Relaxed structures from a DFT study of one Co atom on free-standing monolayer 1T-PtSe2 with one Se vacancy in the upper face

They can include metastable forms and reference structures, such as a clean host or a free molecule. Learned potentials proposed many of the starting structures, and made any amorphous part.

A slab (CoPt16Se31, net moment 1 μB), relaxed in r2SCAN+rVV10:
48
Lattice="14.737 0 0 -7.3685 12.7626 0 0 0 17" pbc="T T F"
Se 10.527 2.447 6.9
Se 0.204 2.064 7.154
Se -1.834 5.323 7.196
Se 1.903 5.308 7.349
Se 1.878 11.691 7.341
Se 3.81 2.137 7.393
Se 7.306 2.146 7.395
Co 12.731 2.853 7.359
Se 5.538 5.317 7.408
Se 9.134 5.405 7.392
Se 7.409 8.435 7.41
Se -3.668 8.505 7.43
Se 0.03 8.502 7.374
Se 3.725 8.497 7.389
Se 5.626 11.646 7.357
Se -5.476 11.669 7.427
Se -1.808 11.708 7.422
Pt 9.254 1.092 8.606
Pt 0.05 4.228 8.592
Pt 10.988 4.313 8.617
Pt 13.201 0.846 8.731
Pt 1.874 1.004 8.69
Pt 3.688 4.221 8.738
Pt 7.355 4.267 8.739
Pt -1.807 7.429 8.705
Pt 1.879 7.429 8.695
Pt 5.557 7.467 8.747
Pt 0.052 10.631 8.707
Pt 3.733 10.638 8.671
Pt 7.429 10.622 8.682
Pt 5.554 1.05 8.784
Pt 9.226 7.465 8.783
Pt -3.636 10.626 8.755
Se 11.215 0.062 9.866
Se -1.772 3.077 9.907
Se 1.802 3.14 9.993
Se 9.244 3.197 9.976
Se 0.032 6.308 9.979
Se 3.7 6.372 10.043
Se -1.774 9.529 10.04
Se 1.894 9.568 10.019
Se 5.576 9.629 10.036
Se 0.122 12.759 10.037
Se 5.536 3.189 10.09
Se -3.631 6.35 10.058
Se 7.377 6.388 10.094
Se -5.501 9.628 10.1
Se -3.718 12.753 10.072

A slab (CoPt16Se31, net moment 1 μB), relaxed in r2SCAN+rVV10:
48
Lattice="14.737 0 0 -7.3685 12.7626 0 0 0 17" pbc="T T F"
Co -0.001 0.035 6.73
Se -0.001 2.25 7.349
Se -5.452 11.687 7.349
Se 5.449 11.687 7.349
Se 3.755 2.201 7.515
Se 10.98 2.201 7.515
Se 7.367 8.458 7.515
Se 7.367 2.171 7.58
Se 5.535 5.345 7.58
Se 9.2 5.345 7.58
Se -1.844 5.371 7.575
Se 1.842 5.371 7.575
Se -3.668 8.53 7.575
Se -0.001 8.541 7.593
Se 3.666 8.53 7.575
Se -1.825 11.722 7.575
Se 1.823 11.722 7.575
Pt 1.827 1.088 8.665
Pt 12.908 1.088 8.665
Pt 7.367 10.684 8.666
Pt 5.508 1.097 8.891
Pt 9.227 1.097 8.891
Pt -0.001 4.313 8.884
Pt 3.675 4.272 8.891
Pt 7.367 4.287 8.917
Pt 11.06 4.272 8.891
Pt -1.841 7.479 8.918
Pt 1.839 7.479 8.918
Pt 5.534 7.492 8.891
Pt 9.2 7.492 8.891
Pt -3.663 10.655 8.884
Pt -0.001 10.665 8.918
Pt 3.661 10.655 8.884
Se 3.57 0.054 10.129
Se 11.165 0.054 10.129
Se 1.802 3.115 10.13
Se 12.932 3.115 10.13
Se 5.599 9.692 10.13
Se 9.135 9.692 10.13
Se 7.367 0.042 10.222
Se 5.515 3.218 10.234
Se 9.219 3.218 10.234
Se -3.694 6.409 10.222
Se 3.692 6.409 10.222
Se 7.367 6.425 10.234
Se -0.001 6.461 10.27
Se -1.803 9.581 10.27
Se 1.8 9.581 10.27

A slab (CoPt16Se31, net moment 1 μB), relaxed in r2SCAN+rVV10:
48
Lattice="14.737 0 0 -7.3685 12.7626 0 0 0 17" pbc="T T F"
Co 12.587 1.242 6.745
Se 10.621 2.376 7.149
Se -1.829 5.31 7.547
Se 1.855 11.691 7.547
Se -0.021 2.065 7.617
Se 7.298 2.147 7.561
Se 3.756 2.154 7.573
Se 1.842 5.303 7.593
Se 5.509 5.328 7.594
Se 9.158 5.368 7.561
Se 7.381 8.432 7.572
Se -3.676 8.494 7.594
Se 0.009 8.503 7.585
Se 3.697 8.516 7.593
Se -5.49 11.678 7.56
Se -1.826 11.698 7.594
Se 5.57 11.749 7.617
Pt 1.862 1.001 8.845
Pt 9.211 1.082 8.815
Pt 11.037 4.245 8.815
Pt 7.433 10.65 8.845
Pt 5.521 1.057 8.936
Pt -0.022 4.234 8.898
Pt 3.662 4.229 8.935
Pt 7.348 4.266 8.905
Pt -1.829 7.428 8.906
Pt 1.852 7.439 8.915
Pt 5.538 7.477 8.935
Pt 9.214 7.452 8.936
Pt -3.659 10.621 8.911
Pt 0.021 10.632 8.906
Pt 3.691 10.664 8.898
Pt 13.061 0.968 9.179
Se 7.432 0.012 10.214
Se 11.065 0.041 10.214
Se 1.804 3.11 10.224
Se 9.219 3.186 10.163
Se 12.865 3.159 10.214
Se 0.009 6.341 10.219
Se 11.074 6.32 10.214
Se 3.688 6.379 10.244
Se -5.539 9.622 10.227
Se -1.815 9.556 10.241
Se 1.881 9.584 10.219
Se 5.578 9.645 10.224
Se -3.734 12.748 10.227
Se 5.523 3.19 10.255
Se 7.368 6.385 10.255

A slab (CoPt16Se31, net moment 1 μB), relaxed in r2SCAN+rVV10:
48
Lattice="14.737 0 0 -7.3685 12.7626 0 0 0 17" pbc="T T F"
Co -7.354 12.754 6.539
Se -0.021 2.107 7.615
Se -5.508 11.689 7.604
Se 5.532 11.727 7.615
Se 3.734 2.158 7.738
Se 10.999 2.158 7.749
Se 7.366 8.45 7.737
Se 7.366 2.141 7.791
Se -1.853 5.332 7.773
Se 1.842 5.329 7.766
Se 5.534 5.313 7.787
Se 9.198 5.313 7.79
Se -3.674 8.499 7.778
Se -0.004 8.511 7.785
Se 3.674 8.503 7.766
Se -1.829 11.695 7.779
Se 1.825 11.701 7.774
Pt 1.814 1.046 8.929
Pt 7.369 10.668 8.928
Pt 12.911 1.054 8.966
Pt 5.503 1.064 9.102
Pt 9.226 1.065 9.106
Pt 3.669 4.238 9.097
Pt 11.059 4.24 9.106
Pt -0.006 4.271 9.074
Pt 7.365 4.256 9.128
Pt -1.841 7.446 9.116
Pt 1.84 7.446 9.104
Pt 5.533 7.466 9.097
Pt 9.199 7.465 9.101
Pt -3.67 10.628 9.081
Pt 0 10.634 9.117
Pt 3.666 10.632 9.074
Se 1.795 3.098 10.349
Se 5.583 9.659 10.349
Se 3.584 0.011 10.359
Se 7.364 0.009 10.426
Se 11.135 0.006 10.374
Se 12.931 3.117 10.374
Se 5.51 3.187 10.442
Se 9.216 3.188 10.447
Se 0.005 6.408 10.445
Se 3.689 6.379 10.418
Se 7.364 6.397 10.442
Se 11.042 6.38 10.426
Se 1.821 9.554 10.446
Se 9.151 9.654 10.359
Se -1.808 9.552 10.461

A slab (CoPt16Se31, net moment 3 μB), relaxed in r2SCAN+rVV10:
48
Lattice="14.737 0 0 -7.3685 12.7626 0 0 0 17" pbc="T T F"
Se -0.034 2.111 7.141
Se 3.741 2.162 7.137
Se 10.929 2.162 7.137
Se 7.335 8.387 7.138
Se -5.559 11.681 7.141
Se 5.491 11.681 7.14
Se 7.335 2.113 7.214
Se -1.883 5.298 7.189
Se 1.815 5.298 7.19
Se 5.495 5.299 7.214
Se 9.174 5.299 7.215
Se -3.723 8.486 7.189
Se -0.034 8.491 7.187
Se 3.656 8.487 7.189
Se -1.875 11.688 7.19
Se 1.807 11.689 7.189
Pt 1.804 1.044 8.44
Pt 12.866 1.043 8.439
Pt 7.334 10.624 8.439
Pt 5.485 1.047 8.528
Pt 9.184 1.048 8.528
Pt -0.034 4.23 8.496
Pt 3.647 4.23 8.528
Pt 7.335 4.237 8.539
Pt 11.022 4.23 8.528
Pt -1.877 7.427 8.514
Pt 1.81 7.427 8.514
Pt 5.497 7.434 8.528
Pt 9.172 7.433 8.528
Pt -3.724 10.621 8.496
Pt -0.034 10.62 8.514
Pt 3.656 10.622 8.496
Co 7.334 12.745 9.614
Se 1.782 3.127 9.818
Se 12.887 3.126 9.817
Se -0.034 6.356 9.835
Se -1.883 9.559 9.835
Se 1.816 9.559 9.835
Se 5.52 9.601 9.818
Se 9.149 9.601 9.817
Se -3.772 12.746 9.818
Se 3.704 12.746 9.818
Se 5.487 3.17 9.863
Se 9.182 3.17 9.863
Se 3.644 6.368 9.855
Se 7.335 6.37 9.863
Se 11.025 6.368 9.856
Se -0.034 12.738 9.855

A slab (CoPt16Se31, net moment 1 μB), relaxed in r2SCAN+rVV10:
48
Lattice="14.737 0 0 -7.3685 12.7626 0 0 0 17" pbc="T T F"
Se 10.489 2.445 6.901
Se 5.661 11.578 7.151
Se 1.819 11.713 7.195
Se -1.838 5.312 7.342
Se 3.702 8.483 7.348
Co 11.242 0.334 7.359
Se 0.074 2.09 7.358
Se 3.748 2.153 7.409
Se 7.232 2.174 7.391
Se 1.851 5.311 7.389
Se 5.511 5.331 7.407
Se 9.143 5.385 7.395
Se 7.401 8.421 7.393
Se -3.696 8.497 7.421
Se -0.001 8.508 7.374
Se -5.497 11.693 7.426
Se -1.852 11.71 7.431
Pt 9.105 1.113 8.618
Pt 11.028 4.224 8.607
Pt 3.71 10.629 8.591
Pt 13.214 0.931 8.733
Pt 1.864 1.041 8.681
Pt 0.001 4.233 8.672
Pt 3.659 4.24 8.747
Pt 7.33 4.283 8.739
Pt -1.834 7.424 8.706
Pt 1.853 7.443 8.694
Pt 5.536 7.482 8.737
Pt 0.01 10.636 8.705
Pt 7.414 10.659 8.687
Pt 5.496 1.063 8.783
Pt 9.215 7.452 8.783
Pt -3.673 10.622 8.754
Se 11.163 0.02 9.905
Se 12.901 3.043 9.869
Se 1.798 3.142 10.036
Se 9.201 3.181 9.976
Se 11.094 6.301 10.036
Se 0.009 6.361 10.019
Se 3.679 6.396 10.042
Se -1.793 9.557 10.04
Se 1.901 9.604 9.978
Se 5.528 9.656 9.991
Se 5.504 3.203 10.094
Se 7.353 6.398 10.089
Se -5.556 9.63 10.071
Se -3.741 12.736 10.099
Se 0.032 12.755 10.059

A slab (CoPt16Se31, net moment 1 μB), relaxed in r2SCAN+rVV10:
48
Lattice="14.737 0 0 -7.3685 12.7626 0 0 0 17" pbc="T T F"
Se 7.365 8.197 7.027
Se -5.193 11.75 7
Se 5.197 11.738 7.015
Se -0.004 2.13 7.072
Se 7.369 2.134 7.245
Se 3.847 2.228 7.161
Se 10.891 2.224 7.166
Se -1.861 5.301 7.239
Se 1.855 5.301 7.239
Se -1.807 11.68 7.25
Se 5.531 5.306 7.259
Se 9.202 5.306 7.26
Se -3.677 8.472 7.269
Se -0.003 8.479 7.281
Se 3.669 8.473 7.273
Se 1.807 11.677 7.255
Pt 7.373 11.999 7.957
Pt 1.945 1.082 8.298
Pt 12.791 1.077 8.306
Pt -0.003 4.208 8.513
Pt 5.542 1.06 8.562
Pt 9.193 1.059 8.564
Pt 3.689 4.245 8.587
Pt 7.367 4.243 8.588
Pt 11.044 4.243 8.588
Pt -1.844 7.41 8.596
Pt 1.836 7.409 8.598
Pt 5.524 7.422 8.597
Pt 9.206 7.422 8.594
Pt -3.654 10.609 8.564
Pt -0.003 10.604 8.609
Pt 3.647 10.605 8.576
Co 7.351 9.768 8.678
Se 3.629 0.02 9.802
Se 11.104 0.018 9.81
Se 1.81 3.069 9.789
Se 12.923 3.069 9.791
Se 5.53 3.173 9.915
Se 9.203 3.173 9.916
Se -0.004 6.315 9.903
Se 3.683 6.368 9.93
Se 7.366 6.356 9.936
Se 11.047 6.369 9.928
Se -1.839 9.529 9.947
Se -0.002 12.738 9.917
Se -5.423 9.536 9.981
Se 1.827 9.526 9.952
Se 5.406 9.525 10

A slab (CoPt16Se31, net moment 3 μB), relaxed in r2SCAN+rVV10:
48
Lattice="14.737 0 0 -7.3685 12.7626 0 0 0 17" pbc="T T F"
Se -0.004 2.073 7.129
Se 7.387 8.474 7.129
Se -5.573 11.613 7.136
Se 5.555 11.612 7.127
Se 3.713 2.121 7.188
Se 7.363 2.091 7.222
Se 11.019 2.107 7.178
Se -1.847 5.268 7.194
Se 1.85 5.275 7.198
Se 5.523 5.293 7.227
Se 9.215 5.272 7.216
Se -3.687 8.461 7.175
Se 0.001 8.467 7.19
Se 3.689 8.471 7.182
Se -1.85 11.666 7.19
Se 1.842 11.662 7.193
Pt 1.822 0.979 8.419
Pt 12.909 0.984 8.422
Co 7.344 10.544 8.367
Pt 5.507 1.022 8.536
Pt 9.221 1.021 8.533
Pt 0.001 4.191 8.493
Pt 3.677 4.219 8.55
Pt 7.367 4.219 8.54
Pt 11.061 4.205 8.539
Pt -1.846 7.402 8.509
Pt 1.846 7.408 8.515
Pt 5.549 7.448 8.514
Pt 9.196 7.432 8.503
Pt -3.716 10.593 8.479
Pt -0.006 10.598 8.514
Pt 3.704 10.6 8.491
Pt 7.36 12.486 9.724
Se 1.813 3.077 9.808
Se 12.925 3.079 9.81
Se 0 6.326 9.834
Se 3.704 6.378 9.848
Se 7.372 6.37 9.847
Se 11.043 6.357 9.844
Se -1.868 9.537 9.826
Se 1.852 9.541 9.835
Se 9.105 9.63 9.76
Se 5.619 9.664 9.783
Se -3.755 12.704 9.81
Se 3.746 12.713 9.812
Se 9.212 3.148 9.864
Se 5.522 3.15 9.873
Se -0.006 12.717 9.85

A slab (CoPt16Se31, net moment 1 μB), relaxed in r2SCAN+rVV10:
48
Lattice="14.737 0 0 -7.3685 12.7626 0 0 0 17" pbc="T T F"
Se 0.707 2.432 6.444
Se 3.916 2.223 7.104
Se 1.951 5.407 7.142
Se -5.531 11.623 7.129
Se -1.9 5.22 7.172
Se 10.891 2.019 7.297
Se 7.417 2.118 7.343
Se 9.221 5.278 7.311
Se 5.609 5.399 7.276
Se -3.686 8.448 7.251
Se -0.009 8.484 7.274
Se 7.385 8.486 7.3
Se -1.834 11.671 7.275
Se 3.72 8.662 7.389
Se 1.808 11.674 7.472
Se 5.602 11.962 7.468
Pt 13.839 1.445 7.821
Pt 1.966 1.095 8.178
Pt 0.04 4.135 8.306
Pt 3.737 4.284 8.508
Pt -1.853 7.349 8.543
Pt -3.711 10.594 8.534
Pt 5.502 1.048 8.598
Pt 11.058 4.14 8.594
Pt 7.38 4.264 8.649
Pt 1.85 7.431 8.583
Pt 9.218 7.425 8.614
Pt 7.385 10.686 8.565
Pt 5.558 7.52 8.662
Pt -0.062 10.571 8.671
Pt 9.107 1.003 8.822
Pt 3.633 10.71 8.861
Co 11.845 0.715 9.041
Se 1.854 3.105 9.647
Se 3.519 0.007 9.772
Se 12.907 2.847 9.758
Se -0.008 6.196 9.793
Se 5.499 3.194 9.917
Se 11.076 6.286 9.897
Se 3.695 6.381 9.907
Se -1.915 9.469 9.915
Se -5.537 9.59 9.893
Se 9.194 3.199 10.024
Se 7.377 6.395 9.968
Se 1.719 9.445 10.041
Se 5.604 9.673 10.014
Se -0.173 12.687 10.043
Se 3.16 12.528 10.556

A slab (CoPt16Se31, net moment 1 μB), relaxed in r2SCAN+rVV10:
48
Lattice="14.737 0 0 -7.3685 12.7626 0 0 0 17" pbc="T T F"
Se -5.127 11.738 6.935
Se 5.114 11.74 6.924
Se -0.001 2.088 7.004
Se 3.789 2.156 7.086
Se 10.941 2.157 7.083
Se -1.852 5.318 7.128
Se 1.848 5.319 7.129
Se 7.367 8.582 7.122
Se 7.366 2.163 7.17
Se 5.552 5.387 7.165
Se 9.18 5.386 7.166
Se -3.657 8.521 7.218
Se -0.002 8.502 7.23
Se 3.653 8.521 7.216
Pt 7.361 11.067 7.211
Se -1.802 11.685 7.215
Se 1.794 11.686 7.213
Pt 1.868 1.04 8.267
Pt 12.866 1.039 8.262
Pt -0.002 4.211 8.401
Pt 3.686 4.241 8.449
Pt 11.047 4.24 8.449
Pt 5.525 1.075 8.499
Pt 9.207 1.075 8.498
Pt 7.366 4.293 8.503
Pt -1.838 7.411 8.527
Pt 1.834 7.412 8.527
Pt 5.514 7.508 8.535
Pt 9.219 7.506 8.537
Pt 3.604 10.633 8.549
Pt -3.61 10.632 8.553
Pt -0.003 10.616 8.574
Co 7.369 10.306 9.483
Se 1.807 3.085 9.693
Se 12.926 3.081 9.691
Se 3.624 0.039 9.783
Se 11.11 0.039 9.778
Se 5.52 3.209 9.809
Se 9.213 3.209 9.809
Se -0.002 6.296 9.811
Se 3.692 6.338 9.81
Se 11.042 6.336 9.811
Se 7.366 6.429 9.836
Se 7.366 0.019 9.856
Se -1.823 9.52 9.912
Se 1.82 9.521 9.911
Se -5.274 9.482 10.076
Se 5.272 9.485 10.071
